Relaxed structures: I41/amd Sn(100) on C2/c Cu6Sn5(110)

7 cells of Sn(100) on 2 of Cu6Sn5(110), with [011] along [1-10]; the film is strained by −0.3% and −1.5% in the plane and +0.7% along its normal. The learned potential PET-MAD placed the film on the substrate, for up to three pairs of terminations. DFT then relaxed up to 6 Å on each side of the interface, with the rest of the substrate held and the rest of the film rigid, and the same atoms of each slab alone.

The interface (Cu48Sn96), relaxed in r2SCAN+rVV10:
144
Lattice="6.56 0 0 2.4495 19.4945 0 0 0 35.84" pbc="T T F"
Sn 1.655 4.542 6.802
Sn 2.88 14.289 6.802
Sn 4.824 3.844 7.199
Sn 6.049 13.591 7.199
Sn 2.754 0.705 7.695
Cu 1.304 7.016 7.71
Sn 3.979 10.453 7.695
Cu 2.529 16.763 7.71
Cu 0.529 2.311 7.766
Cu 1.754 12.059 7.766
Sn 7.621 9.491 8.419
Sn 8.846 19.238 8.419
Sn 5.469 6.553 8.516
Sn 6.694 16.301 8.516
Cu 3.311 8.087 8.809
Cu 4.535 17.834 8.809
Cu 2.676 3.14 8.886
Cu 3.9 12.888 8.886
Cu 4.901 1.822 8.955
Cu 6.126 11.569 8.955
Sn 2.252 5.656 9.641
Sn 3.476 15.403 9.641
Cu 5.261 9.215 9.87
Cu 6.486 18.962 9.87
Cu 4.618 4.327 9.968
Cu 5.843 14.074 9.968
Sn 0.389 3.032 10.319
Sn 1.613 12.78 10.319
Cu 4.296 6.902 10.907
Cu 5.521 16.649 10.907
Cu 6.506 5.581 11.045
Cu 7.731 15.329 11.045
Cu 5.881 0.634 11.092
Sn 3.497 1.972 11.136
Cu 7.106 10.381 11.092
Sn 4.722 11.72 11.136
Sn 2.846 9.098 11.262
Sn 4.071 18.845 11.262
Sn 6.373 8.043 12.143
Sn 7.598 17.79 12.143
Cu 2.029 6.54 12.172
Cu 3.254 16.287 12.172
Cu 1.22 1.691 12.469
Cu 2.444 11.438 12.469
Sn 4.275 4.884 12.607
Sn 5.5 14.631 12.607
Sn 2.165 14.113 13.241
Sn 0.939 4.366 13.271
Cu 5.222 17.308 13.37
Cu 3.97 7.473 13.453
Sn 5.426 1.225 13.726
Cu 3.182 2.714 13.718
Sn 6.602 10.997 13.673
Cu 4.383 12.478 13.728
Sn 3.538 9.901 14.481
Sn 2.358 0.166 14.567
Cu 5.868 8.574 14.673
Sn 2.97 16.984 14.739
Cu 7.136 18.35 14.696
Cu 5.281 3.729 14.798
Sn 1.645 7.197 14.811
Cu 6.47 13.494 14.794
Cu 2.153 12.133 14.939
Cu 0.972 2.365 15.003
Sn 5.981 16 15.597
Sn 4.723 6.206 15.751
Cu 7.717 9.828 15.816
Cu 1.86 14.638 15.901
Cu 0.001 0.015 15.958
Cu 7.173 4.892 15.969
Sn 3.061 3.549 16.302
Sn 4.244 13.291 16.329
Cu 8.071 17.133 16.843
Cu 3.03 10.989 17.04
Cu 6.719 7.189 17.108
Sn 5.334 9.55 17.074
Sn 7.267 12.365 17.149
Cu 3.755 15.761 17.141
Cu 1.904 1.145 17.151
Sn 6.066 2.576 17.175
Cu 2.459 6.036 17.205
Sn 6.624 19.3 17.23
Sn 2.231 8.609 17.909
Cu 5.877 16.817 18.13
Sn 3.561 18.238 18.211
Cu 4.478 7.309 18.287
Cu 4.986 11.759 18.415
Cu 3.802 2.227 18.531
Sn 7.996 15.104 18.601
Sn 1.503 4.026 18.985
Sn 4.616 15.038 19.701
Sn 6.373 6.635 19.973
Sn 2.977 12.213 20.037
Sn 1.938 1.103 20.116
Sn 2.885 6.456 20.24
Sn 4.902 9.574 20.188
Sn 5.527 1.015 20.295
Sn 4.783 4.021 20.33
Sn 6.587 12.725 20.26
Sn 6.242 18.09 20.373
Sn 1.321 9.665 20.454
Sn 2.446 16.867 20.89
Sn 6.148 6.561 23.039
Sn 4.568 15.402 23.029
Sn 2.537 1.097 23.119
Sn 3.183 12.175 23.073
Sn 5.499 1.635 23.175
Sn 1.038 3.834 23.187
Sn 3.985 4.402 23.199
Sn 2.562 7.192 23.182
Sn 4.65 9.354 23.189
Sn 6.134 12.715 23.193
Sn 8.1 14.981 23.17
Sn 7.609 9.982 23.299
Sn 6.475 17.701 23.264
Sn 2.949 18.432 23.315
Sn 5.926 0.954 26.138
Sn 2.302 1.599 26.132
Sn 4.402 3.738 26.138
Sn 0.777 4.384 26.132
Sn 2.878 6.523 26.138
Sn 5.813 7.169 26.132
Sn 1.353 9.308 26.138
Sn 4.289 9.954 26.132
Sn 6.389 12.093 26.138
Sn 2.764 12.739 26.132
Sn 4.865 14.878 26.138
Sn 7.8 15.524 26.132
Sn 3.34 17.663 26.138
Sn 6.276 18.309 26.132
Sn 2.598 1.049 29.062
Sn 5.644 1.487 29.077
Sn 1.074 3.833 29.062
Sn 4.12 4.272 29.077
Sn 6.11 6.618 29.062
Sn 2.596 7.057 29.077
Sn 4.585 9.403 29.062
Sn 7.631 9.842 29.077
Sn 3.061 12.188 29.062
Sn 6.107 12.627 29.077
Sn 8.097 14.973 29.062
Sn 4.583 15.412 29.077
Sn 6.572 17.758 29.062
Sn 3.058 18.197 29.077

The strained slab of I41/amd Sn(100) alone (Sn56), relaxed in r2SCAN+rVV10:
56
Lattice="6.56 0 0 2.4495 19.4945 0 0 0 22.4" pbc="T T F"
Sn 5.911 1.04 6.817
Sn 2.374 1.504 6.806
Sn 4.387 3.826 6.82
Sn 0.849 4.288 6.807
Sn 2.863 6.61 6.819
Sn 5.887 7.075 6.807
Sn 1.342 9.397 6.819
Sn 4.364 9.858 6.808
Sn 6.376 12.18 6.818
Sn 2.839 12.645 6.808
Sn 4.852 14.966 6.821
Sn 7.875 15.429 6.804
Sn 3.327 17.752 6.818
Sn 6.348 18.213 6.809
Sn 2.629 1.046 9.716
Sn 5.645 1.517 9.724
Sn 1.104 3.832 9.717
Sn 4.121 4.302 9.726
Sn 6.139 6.618 9.717
Sn 2.597 7.088 9.725
Sn 4.617 9.404 9.718
Sn 7.634 9.875 9.725
Sn 3.093 12.189 9.718
Sn 6.107 12.66 9.724
Sn 8.129 14.972 9.715
Sn 4.582 15.446 9.726
Sn 6.605 17.756 9.718
Sn 3.059 18.228 9.724
Sn 5.951 0.961 12.672
Sn 2.326 1.607 12.666
Sn 4.427 3.746 12.672
Sn 0.802 4.392 12.666
Sn 2.902 6.531 12.672
Sn 5.838 7.176 12.666
Sn 1.378 9.316 12.672
Sn 4.314 9.961 12.666
Sn 6.414 12.101 12.672
Sn 2.789 12.746 12.666
Sn 4.889 14.886 12.672
Sn 7.825 15.531 12.666
Sn 3.365 17.671 12.672
Sn 6.3 18.316 12.666
Sn 2.623 1.056 15.596
Sn 5.669 1.495 15.611
Sn 1.099 3.841 15.596
Sn 4.145 4.28 15.611
Sn 6.134 6.626 15.596
Sn 2.62 7.065 15.611
Sn 4.61 9.411 15.596
Sn 7.656 9.85 15.611
Sn 3.086 12.196 15.596
Sn 6.132 12.634 15.611
Sn 8.121 14.981 15.596
Sn 4.607 15.419 15.611
Sn 6.597 17.766 15.596
Sn 3.083 18.204 15.611

The interface (Cu48Sn96), relaxed in r2SCAN+rVV10:
144
Lattice="6.56 0 0 2.4495 19.4945 0 0 0 35.84" pbc="T T F"
Cu 5.093 1.293 6.86
Sn 1.664 4.535 6.916
Cu 6.317 11.041 6.86
Sn 2.889 14.282 6.916
Sn 4.802 3.888 7.293
Sn 6.026 13.635 7.293
Sn 2.77 0.675 7.775
Cu 0.582 2.291 7.844
Cu 1.344 6.986 7.814
Sn 3.995 10.422 7.775
Cu 1.807 12.038 7.844
Cu 2.568 16.734 7.814
Sn 7.609 9.449 8.518
Sn 8.834 19.197 8.518
Sn 5.493 6.593 8.625
Sn 6.718 16.34 8.625
Cu 3.313 8.097 8.942
Cu 4.538 17.844 8.942
Cu 2.692 3.119 9.003
Cu 3.917 12.867 9.003
Cu 4.94 1.876 9.227
Cu 6.164 11.623 9.227
Sn 2.264 5.643 9.77
Sn 3.488 15.39 9.77
Cu 5.228 9.258 10.027
Cu 6.453 19.006 10.027
Cu 4.638 4.334 10.08
Cu 5.862 14.082 10.08
Sn 0.433 3.04 10.436
Sn 1.657 12.788 10.436
Cu 4.306 6.889 11.021
Cu 5.531 16.637 11.021
Cu 5.917 0.614 11.203
Cu 6.516 5.586 11.154
Cu 7.141 10.361 11.203
Cu 7.741 15.333 11.154
Sn 3.485 1.982 11.303
Sn 4.71 11.729 11.303
Sn 2.861 9.072 11.443
Sn 4.085 18.819 11.443
Cu 2.029 6.54 12.303
Sn 6.373 8.043 12.273
Cu 3.254 16.287 12.303
Sn 7.598 17.79 12.273
Cu 1.22 1.691 12.599
Cu 2.444 11.438 12.599
Sn 4.275 4.884 12.737
Sn 5.5 14.631 12.737
Sn 0.944 4.361 13.376
Sn 2.184 14.109 13.413
Cu 3.988 7.541 13.512
Cu 5.215 17.238 13.573
Sn 5.403 1.227 13.809
Cu 3.175 2.728 13.846
Cu 4.416 12.475 13.85
Sn 6.654 10.962 13.86
Sn 2.354 0.165 14.641
Sn 3.599 9.919 14.661
Cu 5.911 8.571 14.812
Cu 7.128 18.3 14.826
Cu 5.249 3.746 14.918
Sn 1.727 7.184 14.879
Cu 6.522 13.462 14.928
Sn 2.915 16.924 14.929
Cu 0.95 2.393 15.088
Cu 2.2 12.122 15.148
Sn 4.749 6.261 15.742
Sn 6.008 15.944 15.832
Cu 6.542 0.065 15.954
Cu 1.248 9.706 16.028
Cu 0.622 4.881 16.056
Cu 1.872 14.606 16.146
Sn 3.033 3.53 16.472
Sn 4.307 13.203 16.503
Cu 6.818 7.381 16.985
Cu 1.859 1.288 17.194
Sn 5.962 2.543 17.233
Cu 3.136 10.883 17.214
Cu 8.016 16.981 17.159
Sn 6.636 19.427 17.238
Cu 2.529 6.002 17.296
Sn 5.408 9.584 17.34
Sn 7.182 12.194 17.298
Cu 3.79 15.758 17.326
Sn 3.554 18.36 18.02
Cu 4.624 7.099 18.319
Sn 2.345 8.511 18.269
Cu 5.79 17.097 18.316
Sn 6.703 5.363 18.722
Sn 2.217 14.218 18.957
Sn 2.114 2.463 19.727
Sn 3.617 5.114 19.802
Sn 3.621 11.605 19.809
Sn 7.611 16.598 20.136
Sn 5.64 2.693 20.206
Sn 4.595 15.681 20.157
Sn 7.478 10.444 20.336
Sn 5.926 19.335 20.256
Sn 5.016 8.713 20.416
Sn 6.139 13.163 20.353
Sn 8.949 19.249 20.473
Sn 1.263 6.908 20.993
Sn 2.262 2.171 22.941
Sn 3.711 5.442 22.907
Sn 4.243 10.664 23.014
Sn 4.098 16.637 23.009
Sn 2.65 13.357 23.081
Sn 7.706 16.073 23.084
Sn 5.196 2.726 23.179
Sn 0.732 4.871 23.204
Sn 5.679 7.672 23.17
Sn 7.197 11.084 23.214
Sn 5.633 13.912 23.21
Sn 6.19 18.819 23.191
Sn 0.175 0.029 23.287
Sn 2.258 8.471 23.263
Sn 5.541 2.088 26.098
Sn 1.917 2.734 26.092
Sn 4.017 4.873 26.098
Sn 6.952 5.519 26.092
Sn 2.493 7.658 26.098
Sn 5.428 8.304 26.092
Sn 7.528 10.443 26.098
Sn 3.904 11.089 26.092
Sn 6.004 13.228 26.098
Sn 2.379 13.874 26.092
Sn 4.48 16.013 26.098
Sn 7.415 16.659 26.092
Sn 2.955 18.798 26.098
Sn 5.891 19.444 26.092
Sn 2.213 2.183 29.022
Sn 5.259 2.622 29.037
Sn 0.689 4.968 29.022
Sn 3.735 5.407 29.037
Sn 5.725 7.753 29.022
Sn 2.211 8.192 29.037
Sn 4.2 10.538 29.022
Sn 7.246 10.977 29.037
Sn 2.676 13.323 29.022
Sn 5.722 13.762 29.037
Sn 7.712 16.108 29.022
Sn 4.198 16.547 29.037
Sn 6.187 18.893 29.022
Sn 2.673 19.332 29.037

The interface (Cu48Sn96), relaxed in r2SCAN+rVV10:
144
Lattice="6.56 0 0 2.4495 19.4945 0 0 0 35.84" pbc="T T F"
Sn 0.348 0.147 6.882
Sn 1.573 9.894 6.882
Cu 5.152 6.567 7.027
Cu 6.377 16.314 7.027
Cu 4.697 1.496 7.093
Cu 5.922 11.243 7.093
Sn 4.9 8.961 7.622
Sn 6.125 18.708 7.622
Sn 2.781 6.023 7.653
Sn 4.006 15.77 7.653
Cu 7.228 7.618 7.949
Cu 8.452 17.365 7.949
Cu 6.716 2.56 8.024
Cu 7.94 12.307 8.024
Cu 2.373 1.409 8.091
Cu 3.598 11.156 8.091
Sn 6.31 5.062 8.635
Sn 7.535 14.81 8.635
Cu 2.051 3.784 9.07
Cu 2.651 8.658 9.097
Cu 3.276 13.531 9.07
Cu 3.876 18.405 9.097
Sn 4.394 2.57 9.392
Sn 5.618 12.317 9.392
Cu 1.714 6.381 10.041
Cu 2.939 16.128 10.041
Cu 3.947 5.075 10.123
Cu 5.172 14.823 10.123
Cu 3.337 0.122 10.246
Cu 4.562 9.869 10.246
Sn 0.964 1.404 10.275
Sn 2.188 11.151 10.275
Sn 6.821 8.568 10.441
Sn 8.046 18.315 10.441
Cu 6.046 6 11.223
Cu 7.271 15.747 11.223
Sn 3.819 7.501 11.259
Sn 5.044 17.248 11.259
Cu 5.206 1.222 11.572
Cu 6.431 10.969 11.572
Sn 1.706 4.382 11.728
Sn 2.931 14.13 11.728
Sn 4.933 3.86 12.364
Sn 6.158 13.607 12.364
Cu 1.428 7.053 12.502
Cu 2.653 16.801 12.502
Cu 1.823 11.965 12.81
Sn 2.839 0.711 12.852
Cu 0.608 2.215 12.85
Sn 4.054 10.468 12.85
Sn 7.589 9.42 13.643
Sn 8.81 19.158 13.678
Sn 5.716 6.698 13.799
Cu 3.33 8.096 13.829
Sn 6.93 16.454 13.825
Cu 4.549 17.852 13.843
Cu 2.684 3.22 13.943
Cu 3.916 12.981 13.921
Cu 4.939 1.857 14.069
Cu 6.112 11.589 14.098
Sn 2.191 5.75 14.702
Sn 3.442 15.5 14.722
Cu 4.631 4.377 15.009
Cu 5.225 9.232 15.026
Cu 5.859 14.137 15.009
Cu 6.395 19.014 15.085
Sn 1.66 12.776 15.355
Sn 0.458 3.016 15.472
Cu 4.288 6.921 15.954
Cu 5.492 16.729 15.991
Cu 5.917 0.678 16.15
Cu 6.499 5.559 16.2
Cu 7.106 10.408 16.161
Cu 7.735 15.308 16.208
Sn 3.535 2.04 16.292
Sn 2.829 9.024 16.39
Sn 4.847 11.904 16.413
Sn 4.036 18.787 16.634
Sn 6.405 8.03 17.192
Sn 7.637 17.834 17.201
Cu 2.089 6.582 17.293
Cu 3.258 16.27 17.294
Cu 2.545 11.354 17.44
Sn 4.171 4.892 17.622
Cu 1.183 1.715 17.691
Sn 5.528 14.707 17.665
Sn 2.47 13.915 18.268
Sn 0.879 4.449 18.449
Sn 6.817 11.133 18.766
Sn 3.475 2.213 19.305
Sn 2.544 7.35 19.839
Sn 3.05 10.322 19.908
Sn 4.141 19.244 19.918
Sn 6.342 2.057 20.017
Sn 5.645 8.648 19.988
Sn 7.202 18.783 20.003
Sn 2.751 16.494 20.06
Sn 5.223 5.688 20.32
Sn 7.03 13.622 20.445
Sn 5.674 16.257 20.354
Sn 4.193 12.933 20.582
Sn 2.483 4.453 21.052
Sn 6.543 8.513 22.837
Sn 2.33 10.354 22.866
Sn 6.79 2.184 23.003
Sn 7.323 19.34 23.039
Sn 3.232 2.391 23.137
Sn 2.235 16.576 23.071
Sn 4.287 18.8 23.055
Sn 5.145 4.783 23.17
Sn 3.72 7.636 23.168
Sn 5.167 11.172 23.216
Sn 3.713 13.985 23.246
Sn 5.901 16.017 23.243
Sn 7.471 13.035 23.266
Sn 1.349 5.87 23.36
Sn 3.534 2.111 26.085
Sn 6.469 2.756 26.08
Sn 2.01 4.896 26.085
Sn 4.945 5.541 26.08
Sn 7.045 7.681 26.085
Sn 3.421 8.326 26.08
Sn 5.521 10.466 26.085
Sn 1.896 11.111 26.08
Sn 3.996 13.251 26.085
Sn 6.932 13.896 26.08
Sn 2.472 16.035 26.085
Sn 5.408 16.681 26.08
Sn 7.508 18.82 26.085
Sn 3.883 19.466 26.08
Sn 6.766 2.206 29.009
Sn 3.252 2.645 29.024
Sn 5.242 4.991 29.009
Sn 1.728 5.429 29.024
Sn 3.717 7.776 29.009
Sn 6.763 8.214 29.024
Sn 2.193 10.561 29.009
Sn 5.239 10.999 29.024
Sn 7.229 13.346 29.009
Sn 3.715 13.784 29.024
Sn 5.704 16.131 29.009
Sn 2.19 16.569 29.024
Sn 4.18 18.916 29.009
Sn 7.226 19.354 29.024
